Relaxed structures from a DFT study of the etch step (*O)3SiF + HF(g) + H2O(g) → (*O)2SiF2 + *OH + H2O(g) (HF breaking the Si-O back bond, with H2O as the proton's relay) on α-cristobalite SiO2(101) with 4.9 F per nm²

They can include metastable forms, forms that only their symmetry keeps from distorting, and reference structures, such as a clean host or a free molecule. Many lattices were held, and may come from another functional. Learned potentials proposed many of the starting structures, and made any amorphous part.

A slab (9 F, 11 H, 57 O and 32 Si atoms), relaxed in r2SCAN+rVV10 with the first 40 atoms held:
109
Lattice="12.8567 0 0 -2.0524 12.6918 0 0 0 22.5" pbc="T T F"
H 7.08 2.814 6
H 3.353 5.987 6
H -0.375 9.16 6
H 8.755 12.333 6
H 1.73 0.184 6.474
H 10.859 3.357 6.474
H 7.132 6.53 6.474
H 3.405 9.703 6.474
O 5.86 1.102 7.332
O 2.133 4.275 7.332
O 11.262 7.448 7.332
O 7.535 10.621 7.332
Si 6.589 2.542 7.355
Si 2.862 5.715 7.355
Si -0.866 8.888 7.355
Si 8.264 12.061 7.355
Si 2.254 0.295 7.843
O 9.267 0.518 7.774
Si 11.383 3.467 7.843
O 5.539 3.691 7.774
Si 7.656 6.64 7.843
O 1.812 6.864 7.774
Si 3.929 9.813 7.843
O 10.941 10.037 7.774
O 0 2.816 7.898
O 9.129 5.989 7.898
O 5.402 9.162 7.898
O 1.675 12.335 7.898
Si 5.232 0.017 8.345
O 2.383 1.84 8.29
Si 1.505 3.19 8.345
O 11.512 5.013 8.29
Si 10.634 6.363 8.345
O 7.785 8.186 8.29
Si 6.907 9.536 8.345
O 4.058 11.358 8.29
O 7.806 2.577 8.414
O 4.078 5.75 8.414
O 0.351 8.923 8.414
O 9.481 12.096 8.414
Si 9.102 1.719 8.843
Si 5.377 4.892 8.845
Si 1.649 8.065 8.846
Si 10.779 11.238 8.848
O 10.409 2.673 8.869
O 6.681 5.847 8.868
O 2.954 9.02 8.868
O -0.773 12.193 8.866
O 5.275 0.65 9.832
O 1.544 3.813 9.836
O 10.663 6.994 9.834
O 6.941 10.165 9.833
O 8.879 1.133 10.33
O 5.179 4.291 10.33
O 1.451 7.464 10.33
O 10.578 10.647 10.334
Si 4.759 0.342 11.329
O 0.335 2.032 11.317
Si 1.022 3.492 11.328
O 9.425 5.226 11.297
Si 10.133 6.682 11.327
O 5.693 8.422 11.324
Si 6.434 9.859 11.333
O 2.009 11.578 11.317
O 11.022 0.624 11.775
Si 9.545 1.255 11.797
O 3.692 1.468 11.771
Si 5.811 4.424 11.813
O -0.051 4.616 11.765
O 3.561 6.936 11.85
Si 2.083 7.586 11.814
O 9.057 7.786 11.786
O -0.145 10.132 11.817
Si -1.638 10.75 11.818
O 5.382 11.002 11.777
O 7.286 3.767 11.855
Si 12.51 0.941 12.295
O 9.681 2.796 12.273
Si 8.79 4.135 12.29
O 5.953 5.971 12.252
Si 5.061 7.309 12.301
O 2.223 9.13 12.266
Si 1.349 10.48 12.294
O -1.522 12.292 12.289
O 5.99 0.401 12.371
O 2.25 3.56 12.374
O 11.367 6.711 12.368
O 7.669 9.902 12.362
O 8.588 0.481 12.84
Si 3.54 2.699 12.805
O 4.854 3.625 12.832
Si -0.197 5.853 12.793
O 1.119 6.777 12.82
Si 8.945 9.034 12.819
O 10.309 9.874 12.804
Si 5.228 12.232 12.805
F 12.492 1.59 13.737
F 8.809 4.704 13.761
F 5.065 7.874 13.77
F 1.349 11.059 13.757
F -0.417 5.291 14.243
F 3.321 2.143 14.256
F 8.708 8.478 14.264
F 5.014 11.702 14.266
F 9.01 11.841 14.284
H 8.646 12.571 14.796
H 9.294 1.424 15.182
H 10.751 1.906 15.309
O 10.163 1.169 15.509

A slab (9 F, 11 H, 57 O and 32 Si atoms), relaxed in r2SCAN+rVV10 with the first 40 atoms held:
109
Lattice="12.8567 0 0 -2.0524 12.6918 0 0 0 22.5" pbc="T T F"
H 7.08 2.814 6
H 3.353 5.987 6
H -0.375 9.16 6
H 8.755 12.333 6
H 1.73 0.184 6.474
H 10.859 3.357 6.474
H 7.132 6.53 6.474
H 3.405 9.703 6.474
O 5.86 1.102 7.332
O 2.133 4.275 7.332
O 11.262 7.448 7.332
O 7.535 10.621 7.332
Si 6.589 2.542 7.355
Si 2.862 5.715 7.355
Si -0.866 8.888 7.355
Si 8.264 12.061 7.355
Si 2.254 0.295 7.843
O 9.267 0.518 7.774
Si 11.383 3.467 7.843
O 5.539 3.691 7.774
Si 7.656 6.64 7.843
O 1.812 6.864 7.774
Si 3.929 9.813 7.843
O 10.941 10.037 7.774
O 0 2.816 7.898
O 9.129 5.989 7.898
O 5.402 9.162 7.898
O 1.675 12.335 7.898
Si 5.232 0.017 8.345
O 2.383 1.84 8.29
Si 1.505 3.19 8.345
O 11.512 5.013 8.29
Si 10.634 6.363 8.345
O 7.785 8.186 8.29
Si 6.907 9.536 8.345
O 4.058 11.358 8.29
O 7.806 2.577 8.414
O 4.078 5.75 8.414
O 0.351 8.923 8.414
O 9.481 12.096 8.414
Si 9.099 1.718 8.837
Si 5.378 4.893 8.845
Si 1.648 8.063 8.847
Si 10.775 11.237 8.844
O 10.409 2.668 8.869
O 6.682 5.848 8.866
O 2.953 9.019 8.867
O -0.776 12.192 8.868
O 5.279 0.642 9.837
O 1.536 3.809 9.838
O 10.697 7.012 9.823
O 6.966 10.158 9.836
O 8.861 1.115 10.314
O 5.192 4.303 10.335
O 1.451 7.444 10.323
O 10.534 10.658 10.33
Si 4.752 0.423 11.35
Si 0.995 3.552 11.334
O 9.376 5.31 11.269
Si 10.14 6.73 11.307
O 0.262 2.111 11.367
O 5.633 8.573 11.414
Si 6.461 9.963 11.357
O 1.93 11.695 11.386
O 3.718 1.614 11.71
O -0.07 4.694 11.732
O 9.095 7.878 11.727
O -0.168 10.166 11.745
O 10.971 0.619 11.83
Si 9.513 1.32 11.762
Si 5.809 4.507 11.817
Si 2.06 7.626 11.812
Si -1.644 10.79 11.792
O 5.578 11.229 11.769
O 7.275 3.832 11.908
O 3.548 7.001 11.881
O 9.72 2.879 12.138
O 5.965 6.073 12.181
O 2.155 9.175 12.216
O -1.538 12.341 12.248
Si 12.471 0.972 12.291
Si 8.799 4.193 12.27
Si 5.045 7.39 12.328
Si 1.307 10.532 12.308
O 5.964 0.494 12.419
O 2.208 3.621 12.395
O 11.341 6.755 12.385
O 7.695 9.947 12.4
Si 3.537 2.797 12.79
Si -0.212 5.902 12.794
O 1.1 6.825 12.831
Si 8.974 9.071 12.803
O 10.297 9.985 12.846
O 8.524 0.658 12.874
O 4.814 3.774 12.851
Si 4.859 11.997 13.005
F 3.749 10.878 13.372
F 8.899 4.733 13.746
H 8.913 0.768 13.797
F 12.413 1.497 13.791
F 5.07 7.851 13.833
F 1.12 11.031 13.788
F 3.338 2.189 14.224
F -0.425 5.311 14.233
F 8.766 8.482 14.244
F 5.405 12.076 14.505
O 9.748 1.077 15.126
H 10.702 1.223 15.072
H 9.603 0.409 15.805

A slab (9 F, 11 H, 57 O and 32 Si atoms), relaxed in r2SCAN+rVV10 with the first 40 atoms held:
109
Lattice="12.8567 0 0 -2.0524 12.6918 0 0 0 22.5" pbc="T T F"
H 7.08 2.814 6
H 3.353 5.987 6
H -0.375 9.16 6
H 8.755 12.333 6
H 1.73 0.184 6.474
H 10.859 3.357 6.474
H 7.132 6.53 6.474
H 3.405 9.703 6.474
O 5.86 1.102 7.332
O 2.133 4.275 7.332
O 11.262 7.448 7.332
O 7.535 10.621 7.332
Si 6.589 2.542 7.355
Si 2.862 5.715 7.355
Si -0.866 8.888 7.355
Si 8.264 12.061 7.355
Si 2.254 0.295 7.843
O 9.267 0.518 7.774
Si 11.383 3.467 7.843
O 5.539 3.691 7.774
Si 7.656 6.64 7.843
O 1.812 6.864 7.774
Si 3.929 9.813 7.843
O 10.941 10.037 7.774
O 0 2.816 7.898
O 9.129 5.989 7.898
O 5.402 9.162 7.898
O 1.675 12.335 7.898
Si 5.232 0.017 8.345
O 2.383 1.84 8.29
Si 1.505 3.19 8.345
O 11.512 5.013 8.29
Si 10.634 6.363 8.345
O 7.785 8.186 8.29
Si 6.907 9.536 8.345
O 4.058 11.358 8.29
O 7.806 2.577 8.414
O 4.078 5.75 8.414
O 0.351 8.923 8.414
O 9.481 12.096 8.414
Si 9.1 1.718 8.837
Si 5.378 4.893 8.846
Si 1.648 8.063 8.847
Si 10.775 11.237 8.844
O 10.409 2.669 8.869
O 6.682 5.848 8.866
O 2.952 9.02 8.868
O -0.776 12.192 8.869
O 5.278 0.636 9.841
O 1.538 3.813 9.836
O 10.698 7.016 9.822
O 6.96 10.164 9.835
O 8.867 1.112 10.314
O 5.194 4.3 10.335
O 1.453 7.438 10.321
O 10.531 10.654 10.328
Si 1.016 3.547 11.337
O 9.396 5.301 11.266
Si 10.152 6.725 11.308
Si 4.755 0.407 11.354
O 0.306 2.096 11.375
O 5.664 8.543 11.401
Si 6.467 9.947 11.356
O 1.938 11.676 11.389
O 3.721 1.594 11.725
O -0.063 4.673 11.746
O 9.101 7.863 11.74
O -0.163 10.144 11.724
O 11.001 0.618 11.799
Si 9.537 1.311 11.756
Si 5.826 4.49 11.813
Si 2.071 7.612 11.807
Si -1.636 10.775 11.785
O 5.553 11.184 11.792
O 7.295 3.819 11.884
O 3.562 6.992 11.864
O 9.743 2.872 12.132
O 5.976 6.052 12.191
O 2.161 9.159 12.217
O -1.52 12.323 12.249
Si 12.495 0.959 12.285
Si 8.816 4.181 12.261
Si 5.059 7.372 12.32
Si 1.305 10.512 12.302
O 5.968 0.468 12.425
O 2.239 3.632 12.385
O 11.361 6.752 12.377
O 7.709 9.946 12.389
Si 3.552 2.789 12.793
Si -0.201 5.892 12.796
O 1.12 6.804 12.829
Si 8.981 9.065 12.805
O 10.31 9.969 12.844
O 8.562 0.638 12.866
O 4.845 3.744 12.852
Si 4.835 11.956 13.02
F 3.72 10.86 13.415
F 8.899 4.721 13.738
H 8.945 0.744 13.789
F 12.42 1.477 13.785
F 5.073 7.848 13.82
F 1.099 11.007 13.782
F 3.335 2.196 14.232
F -0.422 5.316 14.24
F 8.762 8.488 14.249
F 5.415 12.062 14.5
O 9.776 1.063 15.138
H 10.729 1.203 15.085
H 9.628 0.403 15.823

A slab (9 F, 11 H, 57 O and 32 Si atoms), relaxed in r2SCAN+rVV10 with the first 40 atoms held:
109
Lattice="12.8567 0 0 -2.0524 12.6918 0 0 0 22.5" pbc="T T F"
H 7.08 2.814 6
H 3.353 5.987 6
H -0.375 9.16 6
H 8.755 12.333 6
H 1.73 0.184 6.474
H 10.859 3.357 6.474
H 7.132 6.53 6.474
H 3.405 9.703 6.474
O 5.86 1.102 7.332
O 2.133 4.275 7.332
O 11.262 7.448 7.332
O 7.535 10.621 7.332
Si 6.589 2.542 7.355
Si 2.862 5.715 7.355
Si -0.866 8.888 7.355
Si 8.264 12.061 7.355
Si 2.254 0.295 7.843
O 9.267 0.518 7.774
Si 11.383 3.467 7.843
O 5.539 3.691 7.774
Si 7.656 6.64 7.843
O 1.812 6.864 7.774
Si 3.929 9.813 7.843
O 10.941 10.037 7.774
O 0 2.816 7.898
O 9.129 5.989 7.898
O 5.402 9.162 7.898
O 1.675 12.335 7.898
Si 5.232 0.017 8.345
O 2.383 1.84 8.29
Si 1.505 3.19 8.345
O 11.512 5.013 8.29
Si 10.634 6.363 8.345
O 7.785 8.186 8.29
Si 6.907 9.536 8.345
O 4.058 11.358 8.29
O 7.806 2.577 8.414
O 4.078 5.75 8.414
O 0.351 8.923 8.414
O 9.481 12.096 8.414
Si 9.101 1.718 8.838
Si 5.377 4.891 8.849
Si 1.649 8.062 8.847
Si 10.772 11.236 8.841
O 10.408 2.673 8.866
O 6.682 5.847 8.867
O 2.951 9.021 8.87
O -0.776 12.19 8.87
O 1.56 3.837 9.825
O 10.685 7.014 9.826
O 6.928 10.188 9.831
O 5.283 0.613 9.854
O 8.887 1.108 10.311
O 5.2 4.292 10.34
O 1.469 7.424 10.319
O 10.522 10.627 10.313
Si 1.145 3.508 11.345
O 9.536 5.2 11.276
Si 10.219 6.659 11.328
O 5.854 8.339 11.289
Si 6.5 9.822 11.343
Si 4.803 0.309 11.367
O 0.576 2.002 11.381
O 2.006 11.568 11.38
O 11.19 0.649 11.558
O -0.128 10.047 11.607
Si 9.678 1.215 11.708
Si -1.595 10.693 11.746
O 3.764 1.46 11.814
O 7.382 3.764 11.765
Si 5.899 4.397 11.799
O 0.008 4.539 11.835
O 3.635 6.963 11.787
Si 2.129 7.549 11.791
O 9.139 7.734 11.848
O 5.409 10.846 11.919
Si 12.633 0.894 12.213
O 9.788 2.763 12.177
Si 8.886 4.087 12.237
O -1.433 12.225 12.24
O 2.418 3.649 12.326
O 6.004 5.932 12.281
O 11.48 6.701 12.335
Si 5.137 7.284 12.269
O 2.184 9.084 12.259
O 7.774 9.895 12.328
Si 1.301 10.423 12.267
O 6.05 0.306 12.414
O 8.879 0.329 12.78
Si 3.642 2.719 12.813
Si -0.12 5.818 12.813
O 1.231 6.687 12.815
Si 9.024 9.016 12.821
O 10.383 9.871 12.815
O 5.003 3.568 12.851
Si 4.733 11.719 13.082
H 7.377 12.686 13.534
F 3.556 10.803 13.636
F 12.451 1.391 13.71
F 8.883 4.636 13.714
F 5.119 7.892 13.724
F 0.988 10.94 13.721
F 3.345 2.209 14.268
F -0.375 5.324 14.28
F 8.762 8.544 14.296
F 5.486 11.928 14.455
O 8.478 12.081 14.641
H 11.172 0.02 14.989
H 8.015 11.714 15.403

A slab (9 F, 11 H, 57 O and 32 Si atoms), relaxed in r2SCAN+rVV10 with the first 40 atoms held:
109
Lattice="12.8567 0 0 -2.0524 12.6918 0 0 0 22.5" pbc="T T F"
H 7.08 2.814 6
H 3.353 5.987 6
H -0.375 9.16 6
H 8.755 12.333 6
H 1.73 0.184 6.474
H 10.859 3.357 6.474
H 7.132 6.53 6.474
H 3.405 9.703 6.474
O 5.86 1.102 7.332
O 2.133 4.275 7.332
O 11.262 7.448 7.332
O 7.535 10.621 7.332
Si 6.589 2.542 7.355
Si 2.862 5.715 7.355
Si -0.866 8.888 7.355
Si 8.264 12.061 7.355
Si 2.254 0.295 7.843
O 9.267 0.518 7.774
Si 11.383 3.467 7.843
O 5.539 3.691 7.774
Si 7.656 6.64 7.843
O 1.812 6.864 7.774
Si 3.929 9.813 7.843
O 10.941 10.037 7.774
O 0 2.816 7.898
O 9.129 5.989 7.898
O 5.402 9.162 7.898
O 1.675 12.335 7.898
Si 5.232 0.017 8.345
O 2.383 1.84 8.29
Si 1.505 3.19 8.345
O 11.512 5.013 8.29
Si 10.634 6.363 8.345
O 7.785 8.186 8.29
Si 6.907 9.536 8.345
O 4.058 11.358 8.29
O 7.806 2.577 8.414
O 4.078 5.75 8.414
O 0.351 8.923 8.414
O 9.481 12.096 8.414
Si 9.101 1.718 8.838
Si 5.377 4.891 8.848
Si 1.649 8.062 8.847
Si 10.773 11.236 8.841
O 10.408 2.673 8.866
O 6.681 5.847 8.867
O 2.951 9.022 8.87
O -0.776 12.19 8.87
O 1.558 3.835 9.826
O 10.686 7.02 9.823
O 6.929 10.186 9.831
O 5.282 0.611 9.855
O 8.886 1.109 10.312
O 5.199 4.292 10.339
O 1.469 7.424 10.319
O 10.521 10.631 10.314
Si 1.129 3.514 11.345
O 9.502 5.219 11.255
Si 10.199 6.67 11.321
O 5.816 8.361 11.295
Si 6.484 9.835 11.342
Si 4.791 0.321 11.367
O 0.551 2.012 11.383
O 1.987 11.583 11.388
O 11.174 0.647 11.579
O -0.139 10.051 11.622
Si 9.669 1.232 11.712
O 3.757 1.482 11.798
O 7.368 3.764 11.783
Si 5.889 4.407 11.801
O -0.005 4.556 11.82
O 3.619 6.959 11.813
Si 2.116 7.555 11.796
O 9.123 7.752 11.833
Si -1.605 10.701 11.751
O 5.408 10.884 11.901
Si 12.621 0.901 12.225
O 9.789 2.786 12.156
Si 8.877 4.102 12.229
O -1.441 12.233 12.243
O 2.395 3.654 12.335
O 6.001 5.947 12.268
O 11.449 6.699 12.341
Si 5.123 7.293 12.278
O 2.18 9.093 12.252
O 7.751 9.9 12.337
Si 1.293 10.429 12.274
O 6.029 0.32 12.424
O 8.855 0.375 12.798
Si 3.629 2.73 12.81
Si -0.141 5.825 12.809
O 1.201 6.706 12.816
Si 9.008 9.025 12.818
O 10.366 9.882 12.815
O 4.982 3.592 12.853
Si 4.726 11.734 13.078
H 9.405 0.024 13.543
F 3.558 10.8 13.624
F 12.45 1.4 13.72
F 8.894 4.66 13.703
F 5.123 7.889 13.738
F 0.989 10.937 13.734
F 3.341 2.204 14.261
F -0.388 5.317 14.273
F 8.753 8.542 14.291
F 5.481 11.93 14.452
O 8.457 12.04 14.625
H 9.09 12.627 15.054
H 7.976 11.596 15.333

A slab (9 F, 11 H, 57 O and 32 Si atoms), relaxed in r2SCAN+rVV10 with the first 40 atoms held:
109
Lattice="12.8567 0 0 -2.0524 12.6918 0 0 0 22.5" pbc="T T F"
H 7.08 2.814 6
H 3.353 5.987 6
H -0.375 9.16 6
H 8.755 12.333 6
H 1.73 0.184 6.474
H 10.859 3.357 6.474
H 7.132 6.53 6.474
H 3.405 9.703 6.474
O 5.86 1.102 7.332
O 2.133 4.275 7.332
O 11.262 7.448 7.332
O 7.535 10.621 7.332
Si 6.589 2.542 7.355
Si 2.862 5.715 7.355
Si -0.866 8.888 7.355
Si 8.264 12.061 7.355
Si 2.254 0.295 7.843
O 9.267 0.518 7.774
Si 11.383 3.467 7.843
O 5.539 3.691 7.774
Si 7.656 6.64 7.843
O 1.812 6.864 7.774
Si 3.929 9.813 7.843
O 10.941 10.037 7.774
O 0 2.816 7.898
O 9.129 5.989 7.898
O 5.402 9.162 7.898
O 1.675 12.335 7.898
Si 5.232 0.017 8.345
O 2.383 1.84 8.29
Si 1.505 3.19 8.345
O 11.512 5.013 8.29
Si 10.634 6.363 8.345
O 7.785 8.186 8.29
Si 6.907 9.536 8.345
O 4.058 11.358 8.29
O 7.806 2.577 8.414
O 4.078 5.75 8.414
O 0.351 8.923 8.414
O 9.481 12.096 8.414
Si 9.103 1.719 8.847
Si 5.376 4.891 8.845
Si 1.65 8.064 8.845
Si 10.779 11.239 8.847
O 10.408 2.674 8.868
O 6.681 5.847 8.868
O 2.954 9.021 8.868
O -0.772 12.191 8.867
O 5.273 0.645 9.835
O 1.537 3.81 9.837
O 10.657 6.995 9.835
O 6.943 10.169 9.831
O 8.888 1.129 10.333
O 5.173 4.296 10.331
O 1.459 7.462 10.33
O 10.575 10.645 10.331
Si 4.735 0.345 11.325
O 0.323 2.032 11.321
Si 1.008 3.492 11.33
O 9.412 5.213 11.278
Si 10.121 6.665 11.322
O 5.671 8.414 11.287
Si 6.407 9.853 11.316
O 1.972 11.588 11.31
O 11.018 0.619 11.797
Si 9.541 1.251 11.811
O 3.682 1.485 11.76
Si 5.803 4.425 11.815
O -0.059 4.625 11.761
Si 2.07 7.593 11.821
O 9.035 7.767 11.786
O -0.163 10.124 11.836
Si -1.651 10.754 11.819
O 5.348 10.986 11.762
O 7.274 3.765 11.858
O 3.548 6.941 11.89
Si 12.503 0.95 12.319
O 9.665 2.794 12.272
Si 8.781 4.132 12.291
O 5.947 5.976 12.252
Si 5.059 7.313 12.292
O 2.217 9.141 12.26
Si 1.333 10.485 12.295
O -1.535 12.289 12.297
O 5.957 0.385 12.382
O 2.236 3.568 12.378
O 11.344 6.704 12.373
O 7.629 9.882 12.366
O 8.569 0.454 12.821
Si 3.526 2.707 12.805
O 4.838 3.638 12.834
Si -0.212 5.854 12.797
O 1.093 6.796 12.821
Si 8.926 9.028 12.791
O 10.284 9.87 12.792
Si 5.209 12.227 12.781
F 8.796 4.744 13.742
F 12.51 1.582 13.756
F 5.117 7.916 13.751
F 1.35 11.061 13.76
F 3.315 2.138 14.25
F -0.418 5.301 14.25
F 4.996 11.655 14.242
F 8.676 8.501 14.259
F 8.903 11.867 14.328
H 8.262 11.435 14.909
H 6.337 10.774 15.44
H 7.408 9.67 15.565
O 7.24 10.605 15.736

A slab (9 F, 11 H, 57 O and 32 Si atoms), relaxed in r2SCAN+rVV10 with the first 40 atoms held:
109
Lattice="12.8567 0 0 -2.0524 12.6918 0 0 0 22.5" pbc="T T F"
H 7.08 2.814 6
H 3.353 5.987 6
H -0.375 9.16 6
H 8.755 12.333 6
H 1.73 0.184 6.474
H 10.859 3.357 6.474
H 7.132 6.53 6.474
H 3.405 9.703 6.474
O 5.86 1.102 7.332
O 2.133 4.275 7.332
O 11.262 7.448 7.332
O 7.535 10.621 7.332
Si 6.589 2.542 7.355
Si 2.862 5.715 7.355
Si -0.866 8.888 7.355
Si 8.264 12.061 7.355
Si 2.254 0.295 7.843
O 9.267 0.518 7.774
Si 11.383 3.467 7.843
O 5.539 3.691 7.774
Si 7.656 6.64 7.843
O 1.812 6.864 7.774
Si 3.929 9.813 7.843
O 10.941 10.037 7.774
O 0 2.816 7.898
O 9.129 5.989 7.898
O 5.402 9.162 7.898
O 1.675 12.335 7.898
Si 5.232 0.017 8.345
O 2.383 1.84 8.29
Si 1.505 3.19 8.345
O 11.512 5.013 8.29
Si 10.634 6.363 8.345
O 7.785 8.186 8.29
Si 6.907 9.536 8.345
O 4.058 11.358 8.29
O 7.806 2.577 8.414
O 4.078 5.75 8.414
O 0.351 8.923 8.414
O 9.481 12.096 8.414
Si 9.105 1.718 8.85
Si 5.376 4.891 8.847
Si 1.65 8.066 8.845
Si 10.778 11.239 8.842
O 10.408 2.675 8.866
O 6.68 5.846 8.869
O 2.954 9.021 8.869
O -0.77 12.189 8.867
O 5.269 0.641 9.836
O 1.548 3.832 9.827
O 10.659 6.99 9.836
O 6.937 10.159 9.836
O 8.914 1.125 10.339
O 5.168 4.293 10.332
O 1.446 7.477 10.332
O 10.556 10.645 10.322
O 0.281 2.038 11.225
Si 4.745 0.342 11.331
Si 0.98 3.493 11.299
O 9.363 5.251 11.291
Si 10.105 6.687 11.323
O 5.685 8.431 11.345
Si 6.418 9.873 11.337
O 1.991 11.577 11.334
O -0.085 4.622 11.738
Si 9.534 1.271 11.831
O 3.666 1.464 11.755
Si 5.778 4.425 11.826
Si 2.06 7.588 11.823
O 9.052 7.824 11.764
O -0.173 10.126 11.801
Si -1.657 10.768 11.798
O 5.362 11.018 11.762
O 11.011 0.633 11.885
O 7.248 3.763 11.887
O 3.542 6.953 11.865
O -1.502 12.317 12.239
Si 12.527 0.972 12.282
O 9.657 2.824 12.257
Si 8.755 4.152 12.301
O 5.921 5.972 12.265
Si 5.044 7.319 12.317
O 2.188 9.132 12.297
Si 1.314 10.476 12.287
O 5.962 0.404 12.384
O 2.188 3.531 12.372
O 11.33 6.702 12.376
O 7.653 9.93 12.373
O 8.561 0.484 12.84
Si 3.493 2.691 12.788
O 4.794 3.633 12.83
Si -0.229 5.844 12.786
O 1.086 6.772 12.811
Si 8.934 9.056 12.809
O 10.287 9.919 12.805
Si 5.209 12.237 12.81
F -0.177 1.678 13.687
F 8.783 4.748 13.758
F 5.046 7.88 13.786
F 1.257 11.065 13.761
F 3.26 2.106 14.234
F -0.428 5.273 14.233
F 8.712 8.493 14.254
F 4.974 11.666 14.251
F 9.541 12.03 14.557
H 10.415 12.111 14.945
H -0.225 11.874 15.088
H 1.334 0.616 15.311
O -0.951 12.385 15.468

A slab (9 F, 11 H, 57 O and 32 Si atoms), relaxed in r2SCAN+rVV10 with the first 40 atoms held:
109
Lattice="12.8567 0 0 -2.0524 12.6918 0 0 0 22.5" pbc="T T F"
H 7.08 2.814 6
H 3.353 5.987 6
H -0.375 9.16 6
H 8.755 12.333 6
H 1.73 0.184 6.474
H 10.859 3.357 6.474
H 7.132 6.53 6.474
H 3.405 9.703 6.474
O 5.86 1.102 7.332
O 2.133 4.275 7.332
O 11.262 7.448 7.332
O 7.535 10.621 7.332
Si 6.589 2.542 7.355
Si 2.862 5.715 7.355
Si -0.866 8.888 7.355
Si 8.264 12.061 7.355
Si 2.254 0.295 7.843
O 9.267 0.518 7.774
Si 11.383 3.467 7.843
O 5.539 3.691 7.774
Si 7.656 6.64 7.843
O 1.812 6.864 7.774
Si 3.929 9.813 7.843
O 10.941 10.037 7.774
O 0 2.816 7.898
O 9.129 5.989 7.898
O 5.402 9.162 7.898
O 1.675 12.335 7.898
Si 5.232 0.017 8.345
O 2.383 1.84 8.29
Si 1.505 3.19 8.345
O 11.512 5.013 8.29
Si 10.634 6.363 8.345
O 7.785 8.186 8.29
Si 6.907 9.536 8.345
O 4.058 11.358 8.29
O 7.806 2.577 8.414
O 4.078 5.75 8.414
O 0.351 8.923 8.414
O 9.481 12.096 8.414
Si 9.102 1.72 8.841
Si 5.377 4.891 8.849
Si 1.649 8.064 8.847
Si 10.779 11.239 8.845
O 10.411 2.67 8.868
O 6.681 5.846 8.867
O 2.953 9.019 8.868
O -0.774 12.195 8.869
O 5.266 0.645 9.833
O 1.542 3.812 9.836
O 10.678 7 9.83
O 6.935 10.167 9.834
O 8.877 1.123 10.32
O 5.177 4.299 10.336
O 1.448 7.464 10.333
O 10.581 10.65 10.334
Si 4.767 0.347 11.339
Si 1.046 3.512 11.34
O 9.465 5.192 11.258
Si 10.141 6.656 11.312
O 5.677 8.402 11.285
Si 6.399 9.848 11.325
O 1.99 11.593 11.342
O 0.357 2.05 11.36
O 11.034 0.603 11.754
Si 9.543 1.227 11.787
O 3.706 1.479 11.783
O 7.308 3.802 11.82
Si 5.826 4.43 11.817
O -0.037 4.626 11.775
Si 2.076 7.591 11.82
O 9.062 7.768 11.761
O -0.164 10.125 11.85
Si -1.65 10.752 11.821
O 5.335 10.964 11.787
O 3.548 6.934 11.865
Si 12.507 0.946 12.286
O 9.684 2.768 12.257
Si 8.81 4.119 12.279
O 5.951 5.978 12.26
Si 5.055 7.31 12.293
O 2.215 9.137 12.264
Si 1.339 10.484 12.31
O -1.529 12.292 12.309
O 6.014 0.406 12.358
O 2.28 3.586 12.373
O 11.362 6.714 12.369
O 7.634 9.869 12.366
O 8.657 0.356 12.799
Si 3.564 2.713 12.815
O 4.877 3.632 12.84
Si -0.201 5.863 12.799
O 1.107 6.794 12.834
Si 8.923 9.005 12.791
O 10.245 9.923 12.81
Si 5.23 12.215 12.813
F 8.91 4.786 13.708
F 5.075 7.91 13.748
F 12.4 1.52 13.762
F 1.334 11.046 13.779
F -0.439 5.293 14.247
F 8.715 8.453 14.244
F 3.312 2.162 14.261
F 4.999 11.677 14.266
F 7.639 2.419 14.427
H 8.493 2.43 14.865
H 10.704 2.164 15.131
H 10.175 3.58 15.395
O 9.95 2.647 15.49
